Relaxed surfaces of TaTlF2O3 (Cc)

Miller indices refer to the conventional cell with roughly a = 13.7 Å, b = 5.0 Å, c = 5.7 Å, beta = 103.0°. A slab's termination, or an adsorbate's site, needn't be the most stable one. Unless it was free, the lattice is the bulk crystal's, which may come from another functional.

A (100) slab (8 F, 12 O, 4 Ta and 4 Tl atoms), relaxed in r2SCAN with the first 12 atoms held:
28
Lattice="5.0847 0 0 0 5.6929 0 0 0 26.6372" pbc="T T F"
O 1.97 1.023 11.091
O 3.114 3.869 11.091
Tl 3.81 0.134 11.816
Tl 1.275 2.981 11.816
F 4.617 1.913 12.679
F 0.468 4.759 12.679
F 2.015 2.371 13.958
F 3.069 5.218 13.958
O 0.131 0.623 15.298
O 4.954 3.47 15.298
Ta 1.229 2.015 15.744
Ta 3.855 4.861 15.744
F 0.416 1.104 7.537
F 4.669 3.951 7.537
O 2.608 2.316 8.78
O 2.477 5.163 8.78
Ta 1.29 0.846 9.158
Ta 3.794 3.693 9.158
O 0.119 2.512 9.888
O 4.966 5.358 9.888
O 2.685 0.89 16.367
O 2.399 3.737 16.367
O 0.586 2.235 17.64
O 4.498 5.081 17.64
Tl 3.754 1.42 18.261
Tl 1.331 4.266 18.261
F 2.188 0.238 19.368
F 2.897 3.085 19.368

A (71-1) slab (24 F, 36 O, 12 Ta and 12 Tl atoms), relaxed in r2SCAN with the first 39 atoms held:
84
Lattice="7.633 0 0 2.1763 13.8007 0 0 0 27.873" pbc="T T F"
F 3.813 2.532 11.482
Tl 2.692 11.85 11.513
Tl 6.513 11.845 11.51
F 5.125 0.027 11.592
O 2.675 5.742 11.678
O 8.884 8.061 11.734
O 8.401 10.815 11.782
F 5.234 4.898 12.747
O 4.623 7.587 12.664
F 6.625 2.314 12.815
O 3.134 9.97 12.755
Ta 4.93 9.336 13.095
Ta 8.691 9.391 13.124
O 2.129 13.239 13.079
Tl 0.949 1.389 13.299
Tl 4.761 1.393 13.301
F 8.059 5.876 13.27
F 1.738 3.371 13.38
O 6.921 9.086 13.466
O 5.497 11.405 13.522
O 2.837 0.358 13.571
F 1.847 8.242 14.535
O 8.869 10.931 14.453
O 7.38 13.314 14.543
F 3.238 5.658 14.603
O 4.198 2.783 14.867
Ta 5.303 12.735 14.913
Ta 9.176 12.681 14.883
Tl 1.374 4.737 15.089
Tl 5.195 4.733 15.087
F 4.672 9.221 15.058
F 5.984 6.715 15.168
O 7.567 0.949 15.31
O 3.534 12.43 15.255
O 7.083 3.702 15.359
O 3.306 0.474 16.241
O 1.817 2.857 16.331
F 6.093 11.586 16.323
F 7.484 9.003 16.391
F 3.61 6.215 7.235
O 4.078 3.52 7.762
F 6.344 7.029 7.926
Tl 5.628 4.999 8.008
O 7.713 4.097 8.199
Tl 2.239 4.926 8.222
O 3.829 0.797 9.039
F 7.993 9.283 8.968
O 2.108 3.014 9.398
Ta 4.076 2.434 9.506
O 6.056 2.424 9.532
O 1.308 6.467 9.509
F 2.83 10.627 9.64
Tl 6.121 8.445 9.703
Tl 2.303 8.514 9.713
Ta 7.823 2.964 9.831
O 4.676 4.796 10.006
O 4.154 7.494 9.951
F 0.665 1.326 10.767
F 4.557 12.632 10.773
O 6.55 6.668 10.994
O 7.836 4.29 11.073
O 5.528 9.904 11.203
Ta 4.459 6.049 11.411
Ta 8.355 6.158 11.383
O 1.028 6.134 16.671
F 8.882 12.618 16.725
Ta 3.617 2.187 16.755
Ta 7.43 2.252 16.803
O 3.977 4.327 17.037
O 5.601 2.092 17.089
Tl 1.851 8.051 17.075
F 2.779 9.803 17.132
Tl 5.964 7.912 17.217
O 4.049 7.289 17.817
F 0.508 1.056 18.04
O 7.769 3.797 18.013
O 6.047 5.735 18.14
Ta 4.117 5.436 18.515
F 3.314 2.224 18.606
O 7.812 7.535 18.562
Ta 7.987 5.566 18.668
O 2.294 5.628 18.986
F 4.621 4.69 20.138
F 7.626 5.349 20.475

A (310) slab (16 F, 24 O, 8 Ta and 8 Tl atoms), relaxed in r2SCAN with the first 20 atoms held:
56
Lattice="5.6929 0 0 -1.6559 10.0261 0 0 0 27.8948" pbc="T T F"
O 1.814 7.607 11.638
O -1.033 7.407 11.808
F 0.716 5.104 12.011
F 0.257 2.295 12.728
F 3.562 4.302 12.696
Ta 0.359 6.861 12.86
O 3.404 9.435 13.101
Tl 1.325 0.409 13.202
F 3.103 1.583 13.335
O 0.557 8.565 13.844
O 2.132 6.388 14.051
O -0.715 6.114 14.284
Ta 3.205 4.864 14.564
Tl 2.516 8.507 14.848
O 1.814 3.739 14.938
O 4.66 3.54 15.109
F 0.716 1.236 15.312
F 3.562 0.434 15.996
F 4.294 8.453 16.028
Ta 0.359 2.993 16.16
O 4.752 3.901 6.644
O 0.155 2.927 6.683
Tl -0.923 6.71 7.632
O 3.301 1.389 8.202
Ta 4.621 2.7 8.154
F 3.068 4.104 8.408
F 0.424 8.987 8.648
O 0.456 1.377 8.661
F 0.951 5.969 9.16
F 3.516 8.163 9.429
Ta 1.927 0.665 9.48
O 5.069 3.457 9.882
Tl 1.473 4.204 10.029
O 2.251 2.394 10.603
O 3.732 0.228 10.703
O -0.752 10.012 11.001
Ta 3.196 8.743 11.243
Tl 4.205 2.271 11.566
O 3.393 5.558 16.397
Tl -0.347 6.507 16.461
F 1.345 7.755 16.586
O 0.485 4.662 17.166
O 2.141 2.612 17.374
O 5.03 2.132 17.558
Ta 3.255 1.117 17.885
O 0.111 9.925 18.137
Tl 2.418 4.722 18.301
O 2.862 9.585 18.367
F 2.012 6.58 19.056
Ta -1.269 9.394 19.262
F 4.246 4.519 19.478
O 3.4 1.732 19.636
Tl -0.411 2.628 19.902
F -0.98 7.668 19.908
F 1.286 3.778 20.126
O 0.361 0.657 20.535

A (510) slab (20 F, 30 O, 10 Ta and 10 Tl atoms), relaxed in r2SCAN with the first 35 atoms held:
70
Lattice="5.6929 0 0 -1.6559 14.2807 0 0 0 28.7963" pbc="T T F"
Ta -0.832 9.486 11.715
O 0.941 10.767 11.732
O 3.47 8.305 11.819
O 0.623 8.072 11.938
O 2.213 13.254 11.87
F 4.759 2.053 12.078
F -0.475 4.846 12.084
Ta 2.015 7.297 12.835
Tl 4.172 12.965 12.833
O -0.633 9.746 13.665
F 2.371 1.258 13.921
O 3.787 6.562 13.885
Ta 4.861 4.96 14.032
O 0.941 6.241 14.049
Tl 1.325 10.696 13.994
F 0.257 12.64 13.969
O 3.47 3.779 14.136
O 2.213 8.728 14.187
O 0.623 3.546 14.256
F 5.218 0.32 14.401
F 3.103 11.808 14.395
Tl 4.172 8.439 15.15
Ta 2.015 2.771 15.153
O 5.06 5.22 15.982
O 3.787 2.036 16.202
F 0.716 11.013 16.238
Ta 4.861 0.434 16.349
Tl 1.325 6.17 16.311
F 0.257 8.114 16.286
O 0.941 1.715 16.366
O 2.213 4.202 16.504
O 1.814 13.534 16.453
O -1.033 13.301 16.573
F 3.103 7.282 16.712
F 3.562 10.074 16.719
F -0.398 14.044 7.547
O 0.382 1.6 9.241
F 2.296 10.412 9.227
O 3.346 12.978 9.449
Ta -0.859 13.983 9.36
O 0.636 12.785 9.699
F -0.503 9.512 9.859
Ta 2.016 11.739 10.492
Tl 0.28 3.149 10.661
F 2.388 2.835 11.202
O 1.009 0.11 11.359
O 3.73 11.149 11.543
F 2.3 5.789 11.687
Tl 2.989 0.842 11.828
Tl 4.214 3.868 17.433
Ta 0.37 12.49 17.46
O 5.048 0.644 18.324
F 0.633 6.551 18.404
O 2.074 11.722 18.394
Tl 1.371 1.535 18.573
O -0.674 11.393 18.596
F 0.168 3.417 18.726
Ta 3.292 10.088 18.728
O 1.85 8.933 18.833
O 0.62 13.919 18.862
F 2.996 2.904 19.017
O 4.452 8.621 19.106
Tl 2.671 13.29 19.717
Ta 0.427 8.118 19.868
O 3.356 10.858 20.478
Tl -0.305 11.409 20.926
O 0.552 6.766 21.016
F -1.37 13.495 21.024
O 0.461 9.477 21.185
F 1.292 12.763 21.405
